Relaxed surfaces of PrCuS2 (P21/c)

Miller indices refer to the conventional cell with roughly a = 6.6 Å, b = 7.2 Å, c = 6.9 Å, beta = 98.5°. A slab's termination, or an adsorbate's site, needn't be the most stable one. Unless it was free, the lattice is the bulk crystal's, which may come from another functional.

A (102) slab with CO added as an adsorbate (1 C, 12 Cu, 1 O, 12 Pr and 24 S atoms), relaxed in r2SCAN+rVV10 with the first 26 atoms held:
50
Lattice="7.2209 0 0 0 15.5339 0 0 0 23.0877" pbc="T T F"
S 5.373 0.309 7.023
S 4.389 4.35 7.033
S 5.458 8.076 7.023
S 6.442 12.117 7.033
Pr 6.728 2.745 7.268
Pr 4.103 10.512 7.268
S 1.937 1.353 7.424
S 1.673 9.12 7.424
Cu 6.034 5.927 7.528
Cu 4.797 13.694 7.528
Cu 2.502 3.466 8.036
S 0.859 5.124 7.977
Cu 1.108 11.233 8.036
S 2.751 12.891 7.977
Pr 3.159 6.778 8.074
Pr 0.451 14.545 8.074
Cu 4.674 4.03 9.359
Cu 6.157 11.797 9.359
Pr 3.943 0.831 9.493
Pr 6.888 8.598 9.493
S 6.3 2.471 9.996
S 5.248 6.211 10.018
S 4.531 10.238 9.996
S 5.583 13.978 10.018
S 1.973 7.28 10.57
S 1.638 15.047 10.57
S 2.677 3.25 10.581
S 0.926 11.03 10.599
Pr 0.323 4.882 11.09
Pr 3.289 12.691 11.109
Cu 1.036 1.681 11.219
Cu 2.555 9.469 11.224
Pr 4.057 6.699 12.512
Pr 6.824 14.501 12.497
S 4.385 0.539 12.568
S 6.349 8.358 12.62
Cu 4.711 10.036 12.558
Cu 6.032 2.171 12.652
Cu 1.18 7.554 13.045
S 5.541 4.333 13.159
S 5.292 12.15 13.17
Pr 3.103 2.977 13.3
Pr 0.48 10.726 13.315
S 0.783 1.36 13.537
S 1.754 5.406 13.561
S 2.827 9.128 13.552
S 1.837 13.156 13.595
Cu 2.586 15.312 13.983
C 3.071 15.373 15.748
O 3.367 15.271 16.841

A (102) slab with CO added as an adsorbate (1 C, 12 Cu, 1 O, 12 Pr and 24 S atoms), relaxed in r2SCAN+rVV10 with the first 26 atoms held:
50
Lattice="7.2209 0 0 0 15.5339 0 0 0 23.0877" pbc="T T F"
S 5.373 0.309 7.023
S 4.389 4.35 7.033
S 5.458 8.076 7.023
S 6.442 12.117 7.033
Pr 6.728 2.745 7.268
Pr 4.103 10.512 7.268
S 1.937 1.353 7.424
S 1.673 9.12 7.424
Cu 6.034 5.927 7.528
Cu 4.797 13.694 7.528
Cu 2.502 3.466 8.036
S 0.859 5.124 7.977
Cu 1.108 11.233 8.036
S 2.751 12.891 7.977
Pr 3.159 6.778 8.074
Pr 0.451 14.545 8.074
Cu 4.674 4.03 9.359
Cu 6.157 11.797 9.359
Pr 3.943 0.831 9.493
Pr 6.888 8.598 9.493
S 6.3 2.471 9.996
S 5.248 6.211 10.018
S 4.531 10.238 9.996
S 5.583 13.978 10.018
S 1.973 7.28 10.57
S 1.638 15.047 10.57
S 2.689 3.254 10.593
S 0.919 11.023 10.584
Pr 0.332 4.894 11.096
Pr 3.269 12.653 11.085
Cu 1.063 1.695 11.228
Cu 2.52 9.46 11.239
Cu 6.113 2.26 12.544
Pr 4.067 6.706 12.511
Cu 4.726 10.026 12.495
Pr 6.764 14.473 12.513
S 4.471 0.602 12.614
S 6.363 8.359 12.618
Cu 2.422 15.337 13.048
Cu 1.197 7.57 13.055
S 5.548 4.369 13.167
S 5.275 12.133 13.168
Pr 3.116 2.98 13.321
Pr 0.478 10.737 13.362
S 2.85 9.139 13.546
S 0.776 1.372 13.555
S 1.765 5.419 13.567
S 1.851 13.189 13.557
C 1.58 10.995 15.933
O 2.254 11.153 16.821

A (102) slab (12 Cu, 12 Pr and 24 S atoms), relaxed in r2SCAN+rVV10 with the first 26 atoms held:
48
Lattice="7.2209 0 0 0 15.5339 0 0 0 23.0877" pbc="T T F"
S 5.373 0.309 7.023
S 4.389 4.35 7.033
S 5.458 8.076 7.023
S 6.442 12.117 7.033
Pr 6.728 2.745 7.268
Pr 4.103 10.512 7.268
S 1.937 1.353 7.424
S 1.673 9.12 7.424
Cu 6.034 5.927 7.528
Cu 4.797 13.694 7.528
Cu 2.502 3.466 8.036
S 0.859 5.124 7.977
Cu 1.108 11.233 8.036
S 2.751 12.891 7.977
Pr 3.159 6.778 8.074
Pr 0.451 14.545 8.074
Cu 4.674 4.03 9.359
Cu 6.157 11.797 9.359
Pr 3.943 0.831 9.493
Pr 6.888 8.598 9.493
S 6.3 2.471 9.996
S 5.248 6.211 10.018
S 4.531 10.238 9.996
S 5.583 13.978 10.018
S 1.973 7.28 10.57
S 1.638 15.047 10.57
S 2.688 3.252 10.589
S 0.921 11.021 10.593
Pr 0.331 4.892 11.095
Pr 3.279 12.66 11.097
Cu 1.055 1.694 11.227
Cu 2.549 9.463 11.228
Pr 4.062 6.71 12.514
Cu 4.719 10.024 12.546
Pr 6.771 14.478 12.514
S 4.469 0.597 12.616
Cu 6.112 2.255 12.565
S 6.362 8.364 12.616
Cu 1.189 7.563 13.058
Cu 2.425 15.328 13.077
S 5.551 4.37 13.167
S 5.284 12.135 13.165
Pr 3.12 2.979 13.314
Pr 0.491 10.743 13.32
S 0.782 1.373 13.557
S 1.765 5.414 13.564
S 2.833 9.139 13.554
S 1.846 13.179 13.568

A (102) slab (12 Cu, 12 Pr and 24 S atoms), relaxed in HSE06+D4 with the first 26 atoms held:
48
Lattice="7.2209 0 0 0 15.5339 0 0 0 23.0877" pbc="T T F"
S 5.373 0.309 7.023
S 4.389 4.35 7.033
S 5.458 8.076 7.023
S 6.442 12.117 7.033
Pr 6.728 2.745 7.268
Pr 4.103 10.512 7.268
S 1.937 1.353 7.424
S 1.673 9.12 7.424
Cu 6.034 5.927 7.528
Cu 4.797 13.694 7.528
Cu 2.502 3.466 8.036
S 0.859 5.124 7.977
Cu 1.108 11.233 8.036
S 2.751 12.891 7.977
Pr 3.159 6.778 8.074
Pr 0.451 14.545 8.074
Cu 4.674 4.03 9.359
Cu 6.157 11.797 9.359
Pr 3.943 0.831 9.493
Pr 6.888 8.598 9.493
S 6.3 2.471 9.996
S 5.248 6.211 10.018
S 4.531 10.238 9.996
S 5.583 13.978 10.018
S 1.973 7.28 10.57
S 1.638 15.047 10.57
S 2.688 3.263 10.578
S 0.922 11.03 10.578
Pr 0.331 4.892 11.064
Pr 3.279 12.659 11.064
Cu 1.041 1.698 11.184
Cu 2.57 9.464 11.184
S 4.481 0.623 12.527
Pr 4.044 6.734 12.489
S 6.35 8.39 12.527
Pr 6.787 14.501 12.489
Cu 6.12 2.282 12.625
Cu 4.712 10.049 12.625
S 5.526 4.414 13.137
Cu 1.137 7.54 13.094
S 5.305 12.18 13.137
Cu 2.474 15.307 13.094
Pr 3.128 2.983 13.27
Pr 0.483 10.75 13.27
S 0.814 1.372 13.548
S 1.773 5.382 13.513
S 2.797 9.138 13.548
S 1.837 13.149 13.513

A (102) slab with CO added as an adsorbate (1 C, 12 Cu, 1 O, 12 Pr and 24 S atoms), relaxed in HSE06+D4 with the first 26 atoms held:
50
Lattice="7.2209 0 0 0 15.5339 0 0 0 23.0877" pbc="T T F"
S 5.373 0.309 7.023
S 4.389 4.35 7.033
S 5.458 8.076 7.023
S 6.442 12.117 7.033
Pr 6.728 2.745 7.268
Pr 4.103 10.512 7.268
S 1.937 1.353 7.424
S 1.673 9.12 7.424
Cu 6.034 5.927 7.528
Cu 4.797 13.694 7.528
Cu 2.502 3.466 8.036
S 0.859 5.124 7.977
Cu 1.108 11.233 8.036
S 2.751 12.891 7.977
Pr 3.159 6.778 8.074
Pr 0.451 14.545 8.074
Cu 4.674 4.03 9.359
Cu 6.157 11.797 9.359
Pr 3.943 0.831 9.493
Pr 6.888 8.598 9.493
S 6.3 2.471 9.996
S 5.248 6.211 10.018
S 4.531 10.238 9.996
S 5.583 13.978 10.018
S 1.973 7.28 10.57
S 1.638 15.047 10.57
S 2.682 3.263 10.567
S 0.92 11.039 10.585
Pr 0.324 4.884 11.056
Pr 3.286 12.691 11.07
Cu 1.051 1.684 11.18
Cu 2.544 9.472 11.184
S 4.399 0.564 12.513
Pr 4.043 6.721 12.487
S 6.338 8.381 12.537
Pr 6.827 14.52 12.47
Cu 4.698 10.064 12.57
Cu 6.056 2.201 12.651
S 5.527 4.379 13.124
Cu 1.141 7.544 13.065
S 5.304 12.194 13.141
Pr 3.119 2.987 13.251
Pr 0.464 10.735 13.269
S 0.813 1.363 13.525
S 1.763 5.378 13.508
S 2.8 9.138 13.54
S 1.824 13.132 13.522
Cu 2.615 15.293 13.902
C 3.126 15.266 15.708
O 3.428 15.112 16.783

A (102) slab with CO added as an adsorbate (1 C, 12 Cu, 1 O, 12 Pr and 24 S atoms), relaxed in HSE06+D4 with the first 26 atoms held:
50
Lattice="7.2209 0 0 0 15.5339 0 0 0 23.0877" pbc="T T F"
S 5.373 0.309 7.023
S 4.389 4.35 7.033
S 5.458 8.076 7.023
S 6.442 12.117 7.033
Pr 6.728 2.745 7.268
Pr 4.103 10.512 7.268
S 1.937 1.353 7.424
S 1.673 9.12 7.424
Cu 6.034 5.927 7.528
Cu 4.797 13.694 7.528
Cu 2.502 3.466 8.036
S 0.859 5.124 7.977
Cu 1.108 11.233 8.036
S 2.751 12.891 7.977
Pr 3.159 6.778 8.074
Pr 0.451 14.545 8.074
Cu 4.674 4.03 9.359
Cu 6.157 11.797 9.359
Pr 3.943 0.831 9.493
Pr 6.888 8.598 9.493
S 6.3 2.471 9.996
S 5.248 6.211 10.018
S 4.531 10.238 9.996
S 5.583 13.978 10.018
S 1.973 7.28 10.57
S 1.638 15.047 10.57
S 2.695 3.266 10.579
S 0.914 11.035 10.575
Pr 0.331 4.894 11.061
Pr 3.272 12.655 11.054
Cu 1.067 1.698 11.178
Cu 2.527 9.465 11.181
S 4.482 0.621 12.525
Pr 4.049 6.727 12.487
S 6.353 8.38 12.531
Cu 4.706 10.054 12.549
Pr 6.782 14.495 12.487
Cu 6.13 2.286 12.577
S 5.53 4.412 13.133
Cu 1.149 7.547 13.088
S 5.296 12.178 13.136
Cu 2.466 15.32 13.079
Pr 3.132 2.981 13.273
Pr 0.466 10.74 13.312
S 0.805 1.377 13.538
S 1.775 5.381 13.511
S 2.818 9.138 13.529
S 1.84 13.157 13.504
C 1.555 11.001 15.922
O 2.208 11.167 16.817
